Relaxed structures from a DFT study of Sb on Mo's site at the 1/2⟨111⟩ screw dislocation in Mo (Im-3m)

They can include metastable forms and reference structures, such as a clean host or a free molecule. Learned potentials proposed many of the starting structures, and made any amorphous part.

The defect in the dipole's cell (Mo692Sb), relaxed in PBEsol with the first 510 atoms held:
693
Lattice="26.8772 -24.396 1.3538 26.8772 24.396 -1.3538 0 0 8.1315" pbc="T T T"
Mo 27.551 21.079 -1.038
Mo 14.741 12.197 -0.55
Mo 18.612 9.994 -0.378
Mo 18.611 14.401 -0.379
Mo 18.619 5.584 -0.28
Mo 22.465 7.778 -0.258
Mo 26.304 9.98 -0.275
Mo 22.466 12.197 -0.3
Mo 26.304 14.414 -0.275
Mo 22.464 16.616 -0.258
Mo 30.125 16.645 -0.294
Mo 30.104 3.303 -0.164
Mo 26.291 5.543 -0.197
Mo 26.291 18.851 -0.195
Mo 30.104 21.093 -0.162
Mo 18.591 1.157 -0.052
Mo 9.552 3.385 -0.087
Mo 22.445 3.35 -0.132
Mo 26.25 1.105 -0.048
Mo 26.25 23.29 -0.046
Mo 9.573 7.785 0.066
Mo 33.864 -3.379 0.217
Mo 18.54 -3.298 0.217
Mo 37.721 -1.165 0.218
Mo 14.756 -1.093 0.219
Mo 46.767 -3.369 0.291
Mo 13.46 5.582 0.335
Mo 13.452 9.99 0.295
Mo 42.921 -1.168 0.367
Mo 4.481 -1.073 0.375
Mo 50.574 -1.123 0.409
Mo 46.715 1.072 0.525
Mo 8.275 1.167 0.533
Mo 17.328 7.789 0.514
Mo 17.321 12.197 0.467
Mo 37.745 -9.991 0.606
Mo 37.737 -5.582 0.565
Mo 4.43 3.369 0.609
Mo 21.183 9.991 0.593
Mo 25.027 12.197 0.622
Mo 21.183 14.403 0.593
Mo 28.854 14.42 0.602
Mo 13.476 1.164 0.683
Mo 17.332 3.379 0.684
Mo 28.844 5.531 0.683
Mo 21.181 5.573 0.682
Mo 25.023 7.767 0.661
Mo 25.022 16.627 0.661
Mo 21.18 18.821 0.681
Mo 28.843 18.864 0.685
Mo 41.624 -7.786 0.834
Mo 10.882 -3.336 0.824
Mo 28.804 1.088 0.845
Mo 24.998 3.333 0.777
Mo 8.274 5.585 0.841
Mo 24.997 21.062 0.779
Mo 24.946 -1.106 0.948
Mo 21.143 1.14 0.86
Mo 28.752 -3.35 1.032
Mo 41.644 -3.385 0.987
Mo 32.605 -1.158 0.952
Mo 17.288 -1.068 1.019
Mo 24.905 -18.852 1.096
Mo 45.495 -5.585 1.072
Mo 24.905 -5.544 1.097
Mo 21.092 -3.304 1.065
Mo 12.16 3.405 1.129
Mo 12.16 7.783 1.13
Mo 32.578 -18.811 1.182
Mo 28.732 -16.617 1.158
Mo 24.893 -14.415 1.175
Mo 28.731 -12.198 1.2
Mo 24.893 -9.98 1.175
Mo 21.071 -7.75 1.196
Mo 28.732 -7.779 1.159
Mo 32.578 -5.584 1.18
Mo 49.321 -3.351 1.222
Mo 7.031 -1.067 1.238
Mo 32.585 -14.402 1.279
Mo 32.585 -9.994 1.279
Mo 36.428 -3.385 1.264
Mo 45.468 -1.158 1.301
Mo 16.033 9.992 1.327
Mo 16.033 14.403 1.326
Mo 36.455 -12.198 1.45
Mo 36.449 -7.785 1.418
Mo 13.438 -3.337 1.432
Mo 3.176 1.141 1.397
Mo 49.269 1.088 1.41
Mo 16.046 5.584 1.418
Mo 19.9 7.787 1.502
Mo 23.747 9.985 1.53
Mo 19.897 12.197 1.456
Mo 27.58 12.197 1.513
Mo 23.747 14.409 1.53
Mo 19.899 16.607 1.502
Mo 31.394 18.871 1.538
Mo 40.328 -9.991 1.648
Mo 10.846 1.166 1.581
Mo 6.988 3.379 1.576
Mo 19.891 3.368 1.649
Mo 23.737 5.558 1.61
Mo 27.576 7.757 1.552
Mo 27.576 16.637 1.553
Mo 23.736 18.836 1.611
Mo 40.336 -5.583 1.687
Mo 31.358 1.073 1.729
Mo 16.045 1.166 1.726
Mo 27.551 3.316 1.671
Mo 27.551 21.079 1.672
Mo 27.5 -23.273 1.845
Mo 27.5 -1.123 1.845
Mo 23.697 1.122 1.766
Mo 23.645 -21.079 1.938
Mo 44.204 -7.79 1.866
Mo 23.645 -3.317 1.94
Mo 35.151 -1.167 1.885
Mo 19.838 -1.074 1.882
Mo 10.861 5.582 1.923
Mo 27.46 -18.837 2
Mo 27.46 -5.559 2.001
Mo 31.305 -3.369 1.962
Mo 44.208 -3.379 2.035
Mo 5.78 -3.297 2.04
Mo 40.35 -1.167 2.029
Mo 9.564 -1.092 2.039
Mo 23.621 -16.638 2.058
Mo 31.297 -16.608 2.109
Mo 27.449 -14.409 2.081
Mo 23.616 -12.198 2.098
Mo 27.449 -9.986 2.081
Mo 23.62 -7.758 2.059
Mo 31.297 -7.788 2.109
Mo 19.802 -5.525 2.075
Mo 15.989 -3.308 2.129
Mo 31.3 -12.198 2.155
Mo 35.15 -5.585 2.193
Mo 1.927 -1.089 2.201
Mo 48.02 -1.142 2.214
Mo 14.747 7.785 2.193
Mo 14.741 12.197 2.161
Mo 35.164 -14.403 2.285
Mo 35.163 -9.993 2.284
Mo 51.823 1.105 2.303
Mo 5.729 1.157 2.31
Mo 14.768 3.384 2.347
Mo 18.612 9.994 2.332
Mo 18.611 14.401 2.332
Mo 47.969 3.303 2.419
Mo 18.619 5.584 2.431
Mo 26.304 9.98 2.436
Mo 22.466 12.197 2.411
Mo 26.304 14.414 2.436
Mo 30.125 16.645 2.417
Mo 39.037 -12.198 2.483
Mo 39.036 -7.784 2.481
Mo 39.037 -3.406 2.482
Mo 12.159 -1.109 2.486
Mo 30.104 3.303 2.546
Mo 26.291 5.543 2.514
Mo 22.465 7.778 2.452
Mo 22.464 16.616 2.452
Mo 26.291 18.851 2.515
Mo 30.104 21.093 2.549
Mo 9.552 3.385 2.624
Mo 22.445 3.35 2.579
Mo 26.25 1.105 2.663
Mo 18.591 1.157 2.659
Mo 26.25 23.29 2.665
Mo 26.199 -21.062 2.832
Mo 42.922 -5.586 2.769
Mo 8.331 -3.307 2.838
Mo 26.198 -3.333 2.834
Mo 22.392 -1.089 2.766
Mo 30.053 -1.141 2.751
Mo 9.573 7.785 2.777
Mo 22.353 -18.865 2.926
Mo 30.016 -18.822 2.929
Mo 26.174 -16.628 2.949
Mo 26.174 -7.768 2.95
Mo 30.016 -5.574 2.929
Mo 22.352 -5.531 2.928
Mo 33.864 -3.379 2.928
Mo 18.54 -3.298 2.928
Mo 37.721 -1.165 2.929
Mo 14.756 -1.093 2.93
Mo 30.013 -14.404 3.018
Mo 26.17 -12.198 2.989
Mo 22.342 -9.975 3.01
Mo 30.013 -9.992 3.018
Mo 46.767 -3.369 3.001
Mo 13.46 5.582 3.046
Mo 13.452 9.99 3.005
Mo 33.869 -16.606 3.099
Mo 33.875 -12.198 3.144
Mo 33.869 -7.79 3.097
Mo 42.921 -1.168 3.078
Mo 4.481 -1.073 3.086
Mo 50.574 -1.123 3.12
Mo 46.715 1.072 3.236
Mo 8.275 1.167 3.243
Mo 17.328 7.789 3.224
Mo 17.321 12.197 3.178
Mo 37.745 -14.406 3.317
Mo 37.745 -9.991 3.316
Mo 37.737 -5.582 3.276
Mo 4.43 3.369 3.32
Mo 21.183 9.991 3.303
Mo 25.027 12.197 3.332
Mo 21.183 14.403 3.303
Mo 28.854 14.42 3.313
Mo 13.476 1.164 3.394
Mo 17.332 3.379 3.394
Mo 28.844 5.531 3.393
Mo 21.181 5.573 3.393
Mo 25.023 7.767 3.371
Mo 25.022 16.627 3.372
Mo 21.18 18.821 3.392
Mo 28.844 18.864 3.396
Mo 41.624 -7.786 3.545
Mo 10.882 -3.336 3.535
Mo 24.998 3.333 3.488
Mo 24.997 21.062 3.489
Mo 21.143 1.14 3.571
Mo 28.804 1.088 3.556
Mo 8.274 5.585 3.552
Mo 28.753 -21.045 3.743
Mo 28.752 -3.35 3.743
Mo 41.644 -3.385 3.697
Mo 32.605 -1.158 3.663
Mo 17.288 -1.068 3.73
Mo 24.946 -1.106 3.658
Mo 24.905 -18.852 3.806
Mo 45.495 -5.585 3.782
Mo 24.905 -5.544 3.808
Mo 21.092 -3.304 3.775
Mo 12.16 3.405 3.839
Mo 12.16 7.783 3.84
Mo 32.578 -18.811 3.893
Mo 28.732 -16.617 3.869
Mo 24.893 -14.415 3.885
Mo 28.731 -12.198 3.911
Mo 24.893 -9.98 3.886
Mo 21.071 -7.75 3.906
Mo 28.732 -7.779 3.869
Mo 32.578 -5.584 3.891
Mo 49.321 -3.351 3.932
Mo 7.031 -1.067 3.949
Mo 32.585 -14.402 3.989
Mo 32.585 -9.994 3.989
Mo 36.429 -3.385 3.975
Mo 45.468 -1.158 4.011
Mo 16.033 9.992 4.037
Mo 16.033 14.403 4.036
Mo 36.449 -7.785 4.129
Mo 13.438 -3.337 4.143
Mo 3.176 1.141 4.108
Mo 49.269 1.088 4.12
Mo 16.046 5.584 4.129
Mo 36.455 -12.198 4.161
Mo 19.9 7.787 4.213
Mo 23.747 9.985 4.24
Mo 19.897 12.197 4.166
Mo 27.58 12.197 4.223
Mo 23.747 14.409 4.24
Mo 19.899 16.607 4.212
Mo 31.394 18.871 4.248
Mo 10.846 1.166 4.292
Mo 6.988 3.379 4.286
Mo 23.737 5.558 4.321
Mo 27.576 7.757 4.262
Mo 27.576 16.637 4.264
Mo 23.736 18.836 4.321
Mo 40.328 -9.991 4.359
Mo 40.336 -5.583 4.398
Mo 31.358 1.073 4.439
Mo 16.045 1.166 4.437
Mo 27.551 3.316 4.381
Mo 19.891 3.368 4.359
Mo 27.551 21.079 4.383
Mo 23.697 1.122 4.476
Mo 27.5 -23.273 4.556
Mo 23.645 -21.079 4.649
Mo 44.204 -7.79 4.576
Mo 35.151 -1.167 4.596
Mo 19.838 -1.074 4.593
Mo 27.5 -1.123 4.556
Mo 10.861 5.582 4.634
Mo 27.46 -18.837 4.71
Mo 27.46 -5.559 4.711
Mo 31.305 -3.369 4.673
Mo 44.209 -3.379 4.746
Mo 23.645 -3.317 4.651
Mo 40.351 -1.167 4.739
Mo 9.564 -1.092 4.749
Mo 23.621 -16.638 4.768
Mo 31.297 -16.608 4.82
Mo 27.449 -14.409 4.792
Mo 23.616 -12.198 4.809
Mo 27.449 -9.986 4.792
Mo 23.62 -7.758 4.77
Mo 31.297 -7.788 4.819
Mo 19.802 -5.525 4.785
Mo 5.78 -3.298 4.751
Mo 15.989 -3.308 4.839
Mo 31.3 -12.198 4.865
Mo 35.15 -5.585 4.903
Mo 1.927 -1.089 4.911
Mo 48.02 -1.142 4.924
Mo 14.747 7.785 4.903
Mo 14.741 12.197 4.871
Mo 35.164 -14.403 4.996
Mo 35.163 -9.993 4.995
Mo 51.823 1.105 5.013
Mo 5.729 1.157 5.021
Mo 18.612 9.994 5.043
Mo 18.611 14.401 5.042
Mo 47.969 3.303 5.129
Mo 14.768 3.384 5.058
Mo 18.619 5.584 5.141
Mo 26.304 9.98 5.146
Mo 22.466 12.197 5.121
Mo 26.304 14.414 5.146
Mo 30.125 16.645 5.127
Mo 39.037 -12.198 5.193
Mo 39.036 -7.784 5.192
Mo 39.037 -3.406 5.193
Mo 12.159 -1.109 5.196
Mo 26.291 5.543 5.224
Mo 22.465 7.778 5.163
Mo 22.464 16.616 5.163
Mo 26.291 18.851 5.226
Mo 30.104 3.303 5.257
Mo 9.552 3.385 5.334
Mo 22.445 3.35 5.289
Mo 30.104 21.093 5.259
Mo 26.25 1.105 5.373
Mo 18.591 1.157 5.369
Mo 26.25 23.29 5.375
Mo 26.199 -21.062 5.543
Mo 42.922 -5.586 5.48
Mo 8.331 -3.307 5.549
Mo 26.198 -3.333 5.544
Mo 22.392 -1.089 5.476
Mo 30.053 -1.141 5.462
Mo 9.573 7.785 5.487
Mo 22.353 -18.865 5.636
Mo 30.016 -18.822 5.64
Mo 30.016 -5.574 5.639
Mo 22.352 -5.531 5.639
Mo 33.864 -3.379 5.638
Mo 18.54 -3.298 5.638
Mo 37.721 -1.164 5.639
Mo 14.756 -1.093 5.64
Mo 26.174 -16.628 5.66
Mo 30.013 -14.404 5.729
Mo 26.17 -12.198 5.7
Mo 22.342 -9.975 5.72
Mo 30.013 -9.992 5.729
Mo 26.174 -7.768 5.661
Mo 46.767 -3.369 5.712
Mo 13.452 9.99 5.716
Mo 33.869 -16.606 5.809
Mo 33.869 -7.79 5.808
Mo 42.921 -1.168 5.788
Mo 4.481 -1.073 5.796
Mo 50.574 -1.123 5.83
Mo 13.46 5.582 5.756
Mo 33.875 -12.198 5.854
Mo 46.715 1.072 5.946
Mo 17.328 7.789 5.935
Mo 17.321 12.197 5.888
Mo 37.745 -14.406 6.027
Mo 37.745 -9.991 6.027
Mo 37.737 -5.582 5.986
Mo 8.275 1.167 5.954
Mo 4.43 3.369 6.03
Mo 21.183 9.991 6.014
Mo 25.027 12.197 6.043
Mo 21.183 14.403 6.014
Mo 28.854 14.42 6.024
Mo 13.476 1.164 6.105
Mo 17.332 3.379 6.105
Mo 28.844 5.531 6.104
Mo 21.181 5.573 6.103
Mo 25.023 7.767 6.082
Mo 25.022 16.627 6.083
Mo 21.18 18.821 6.103
Mo 28.844 18.864 6.107
Mo 10.882 -3.336 6.245
Mo 24.998 3.333 6.198
Mo 24.997 21.062 6.2
Mo 41.624 -7.786 6.255
Mo 21.143 1.14 6.281
Mo 28.804 1.088 6.266
Mo 8.274 5.585 6.262
Mo 41.644 -3.385 6.408
Mo 32.605 -1.158 6.374
Mo 17.288 -1.068 6.44
Mo 24.946 -1.106 6.369
Mo 28.753 -21.045 6.454
Mo 24.905 -18.852 6.517
Mo 45.495 -5.585 6.493
Mo 24.905 -5.544 6.518
Mo 28.752 -3.35 6.453
Mo 21.092 -3.304 6.486
Mo 32.578 -18.811 6.603
Mo 28.732 -16.617 6.579
Mo 24.893 -14.415 6.596
Mo 28.731 -12.198 6.621
Mo 24.893 -9.98 6.596
Mo 21.071 -7.75 6.617
Mo 28.732 -7.779 6.58
Mo 32.578 -5.584 6.601
Mo 49.321 -3.351 6.643
Mo 12.16 3.405 6.55
Mo 12.16 7.783 6.551
Mo 32.585 -14.402 6.7
Mo 32.585 -9.994 6.7
Mo 36.428 -3.385 6.685
Mo 45.468 -1.158 6.722
Mo 7.031 -1.067 6.659
Mo 16.033 9.992 6.748
Mo 16.033 14.403 6.747
Mo 36.449 -7.785 6.839
Mo 3.176 1.141 6.819
Mo 49.269 1.088 6.83
Mo 16.046 5.584 6.839
Mo 36.455 -12.198 6.871
Mo 13.438 -3.337 6.854
Mo 19.9 7.787 6.924
Mo 19.897 12.197 6.877
Mo 27.58 12.197 6.934
Mo 19.899 16.607 6.923
Mo 10.846 1.166 7.003
Mo 6.988 3.379 6.997
Mo 23.737 5.558 7.032
Mo 27.576 7.757 6.973
Mo 23.747 9.985 6.951
Mo 23.747 14.409 6.951
Mo 27.576 16.637 6.974
Mo 23.736 18.836 7.032
Mo 31.394 18.871 6.959
Mo 40.328 -9.991 7.069
Mo 40.336 -5.583 7.108
Mo 31.358 1.073 7.149
Mo 16.045 1.166 7.148
Mo 27.551 3.316 7.092
Mo 19.891 3.368 7.07
Mo 23.697 1.122 7.187
Mo 27.5 -23.273 7.266
Mo 44.204 -7.79 7.287
Mo 35.152 -1.167 7.306
Mo 19.838 -1.074 7.304
Mo 27.5 -1.123 7.266
Mo 10.861 5.582 7.345
Mo 23.645 -21.079 7.359
Mo 27.46 -18.837 7.421
Mo 27.46 -5.559 7.421
Mo 31.305 -3.369 7.383
Mo 23.645 -3.317 7.361
Mo 40.351 -1.167 7.449
Mo 23.621 -16.638 7.479
Mo 31.297 -16.608 7.53
Mo 27.449 -14.409 7.502
Mo 23.616 -12.198 7.519
Mo 27.449 -9.986 7.502
Mo 23.62 -7.758 7.48
Mo 31.297 -7.788 7.529
Mo 19.802 -5.525 7.496
Mo 44.209 -3.379 7.457
Mo 5.78 -3.297 7.462
Mo 15.989 -3.308 7.55
Mo 9.564 -1.092 7.46
Mo 31.3 -12.198 7.575
Mo 35.15 -5.585 7.614
Mo 1.927 -1.089 7.622
Mo 48.02 -1.142 7.634
Mo 14.747 7.785 7.614
Mo 35.164 -14.403 7.705
Mo 35.163 -9.993 7.705
Mo 51.823 1.105 7.724
Mo 5.729 1.157 7.732
Mo 47.969 3.303 7.84
Mo 14.768 3.384 7.769
Mo 39.037 -12.198 7.903
Mo 39.036 -7.784 7.902
Mo 39.037 -3.406 7.904
Mo 12.159 -1.109 7.907
Mo 42.922 -5.586 8.191
Mo 22.392 -1.089 8.187
Mo 30.053 -1.141 8.172
Mo 26.199 -21.062 8.253
Mo 22.353 -18.865 8.346
Mo 30.016 -5.574 8.349
Mo 22.352 -5.531 8.349
Mo 8.33 -3.307 8.26
Mo 26.198 -3.333 8.254
Mo 30.016 -18.822 8.35
Mo 26.174 -16.628 8.37
Mo 30.013 -14.404 8.439
Mo 26.17 -12.198 8.41
Mo 22.342 -9.975 8.43
Mo 30.013 -9.992 8.439
Mo 26.174 -7.768 8.371
Mo 33.869 -16.606 8.519
Mo 33.869 -7.79 8.518
Mo 33.875 -12.198 8.564
Mo 37.745 -14.406 8.737
Mo 28.753 -21.045 9.164
Mo 37.722 12.238 -0.583
Mo 33.924 9.976 -0.433
Mo 33.94 14.422 -0.439
Mo 30.122 7.749 -0.293
Mo 30.124 12.198 -0.334
Mo 44.133 5.524 -0.099
Mo 40.316 3.333 0.075
Mo 40.302 7.778 0.139
Mo 40.305 12.189 0.155
Mo 36.484 5.539 0.416
Mo 36.461 9.981 0.376
Mo 36.484 14.418 0.356
Mo 14.707 -5.544 0.491
Mo 32.664 7.748 0.543
Mo 32.665 12.199 0.501
Mo 32.671 16.648 0.541
Mo 28.852 9.975 0.604
Mo 36.44 1.089 0.686
Mo 32.656 3.295 0.685
Mo 46.681 5.523 0.717
Mo 10.886 -7.77 0.751
Mo 42.866 3.305 0.77
Mo 42.862 7.752 0.914
Mo 7.065 -5.525 0.997
Mo 39.037 1.107 1.126
Mo 39.035 5.547 1.131
Mo 21.076 -16.647 1.191
Mo 21.073 -12.197 1.235
Mo 39.021 9.986 1.185
Mo 17.272 -14.42 1.338
Mo 17.255 -9.975 1.342
Mo 17.253 -5.527 1.258
Mo 35.2 12.203 1.318
Mo 35.215 16.643 1.341
Mo 35.2 7.751 1.351
Mo 13.433 -7.77 1.506
Mo 35.206 3.302 1.489
Mo 31.393 5.522 1.54
Mo 31.394 9.973 1.452
Mo 31.399 14.424 1.452
Mo 41.633 1.087 1.566
Mo 45.419 3.295 1.567
Mo 9.613 -5.542 1.764
Mo 41.579 5.55 1.836
Mo 41.602 9.98 1.898
Mo 37.752 7.759 2.122
Mo 37.752 12.207 2.107
Mo 19.809 -14.423 2.161
Mo 19.798 -9.973 2.161
Mo 37.757 3.337 2.179
Mo 15.987 -12.194 2.302
Mo 15.98 -7.758 2.275
Mo 33.943 9.976 2.272
Mo 33.945 14.422 2.269
Mo 44.166 1.066 2.371
Mo 33.945 5.525 2.354
Mo 30.121 7.747 2.416
Mo 30.123 12.2 2.374
Mo 12.159 -9.98 2.486
Mo 12.16 -5.555 2.484
Mo 33.908 1.066 2.593
Mo 44.129 5.525 2.612
Mo 40.317 3.336 2.786
Mo 40.322 7.759 2.845
Mo 22.344 -14.42 3.006
Mo 18.53 -16.646 3.066
Mo 18.529 -12.199 3.11
Mo 18.527 -7.748 3.07
Mo 36.494 5.55 3.131
Mo 36.471 9.982 3.071
Mo 36.493 14.407 3.071
Mo 14.706 -5.541 3.2
Mo 32.668 12.197 3.212
Mo 14.703 -9.989 3.252
Mo 32.667 7.75 3.254
Mo 28.853 9.975 3.315
Mo 32.669 16.648 3.253
Mo 36.441 1.087 3.398
Mo 32.654 3.295 3.398
Mo 46.681 5.523 3.426
Mo 10.885 -7.771 3.458
Mo 42.868 3.302 3.477
Mo 42.873 7.751 3.616
Mo 7.067 -5.528 3.707
Mo 39.039 1.107 3.833
Mo 39.037 5.548 3.836
Mo 39.054 9.985 3.784
Mo 21.076 -16.648 3.904
Mo 21.074 -12.195 3.947
Mo 17.253 -14.42 4.05
Mo 17.253 -5.528 3.969
Mo 35.209 12.203 4.02
Mo 35.217 16.639 4.048
Mo 17.251 -9.975 4.054
Mo 35.211 7.752 4.053
Mo 13.444 -12.188 4.216
Mo 13.435 -7.772 4.218
Mo 35.208 3.306 4.195
Mo 31.393 5.523 4.248
Mo 31.387 9.973 4.16
Mo 31.399 14.423 4.161
Mo 41.634 1.088 4.278
Mo 45.418 3.295 4.279
Mo 9.613 -5.541 4.477
Mo 41.589 5.539 4.551
Mo 41.612 9.98 4.592
Mo 37.772 7.779 4.828
Mo 37.768 12.189 4.813
Mo 19.803 -14.423 4.869
Mo 19.797 -9.972 4.87
Mo 37.758 3.334 4.89
Mo 15.996 -12.193 5.005
Mo 15.982 -7.754 4.981
Mo 33.925 9.976 4.983
Mo 33.941 14.422 4.981
Mo 44.167 1.064 5.081
Mo 33.941 5.524 5.065
Mo 30.121 7.749 5.128
Mo 30.123 12.199 5.087
Mo 12.16 -9.98 5.19
Mo 12.161 -5.556 5.192
Mo 33.908 1.066 5.305
Mo 44.135 5.524 5.32
Mo 40.316 3.334 5.494
Mo 40.353 7.728 5.532
Mo 22.345 -14.42 5.717
Mo 18.532 -16.648 5.777
Mo 18.532 -12.196 5.821
Mo 18.525 -7.749 5.783
Mo 36.486 5.537 5.834
Mo 36.419 9.981 5.771
Mo 36.485 14.42 5.772
Mo 14.707 -5.543 5.912
Mo 32.666 12.198 5.92
Mo 14.713 -9.978 5.967
Mo 32.665 7.749 5.962
Mo 28.849 9.975 6.025
Mo 32.671 16.648 5.962
Mo 36.44 1.09 6.107
Mo 32.656 3.295 6.107
Mo 46.682 5.523 6.138
Mo 10.886 -7.769 6.171
Mo 42.865 3.307 6.191
Mo 42.877 7.75 6.332
Mo 7.066 -5.527 6.419
Mo 39.038 1.107 6.545
Mo 39.036 5.543 6.549
Mo 21.075 -16.646 6.613
Sb 39.037 9.979 6.55
Mo 21.072 -12.197 6.656
Mo 17.255 -5.525 6.679
Mo 35.196 12.205 6.734
Mo 17.273 -14.42 6.754
Mo 17.256 -9.974 6.762
Mo 35.196 7.751 6.767
Mo 35.218 16.637 6.759
Mo 13.474 -12.158 6.905
Mo 13.433 -7.771 6.926
Mo 35.208 3.308 6.906
Mo 31.394 9.973 6.872
Mo 31.398 14.424 6.872
Mo 41.634 1.089 6.988
Mo 45.418 3.295 6.989
Mo 31.392 5.523 6.96
Mo 9.613 -5.543 7.186
Mo 41.587 5.537 7.264
Mo 41.655 9.98 7.329
Mo 19.802 -14.423 7.581
Mo 19.799 -9.972 7.582
Mo 37.758 3.335 7.603
Mo 37.721 7.728 7.566
Mo 16 -12.192 7.719
Mo 15.979 -7.76 7.695
Mo 44.165 1.066 7.791
Mo 33.939 5.523 7.777
Mo 12.159 -9.977 7.903
Mo 12.16 -5.555 7.904
Mo 33.907 1.063 8.015
Mo 22.348 -14.42 8.427
Mo 18.531 -16.647 8.49
Mo 18.531 -12.198 8.534
Mo 18.525 -7.749 8.493
Mo 14.711 -9.977 8.681
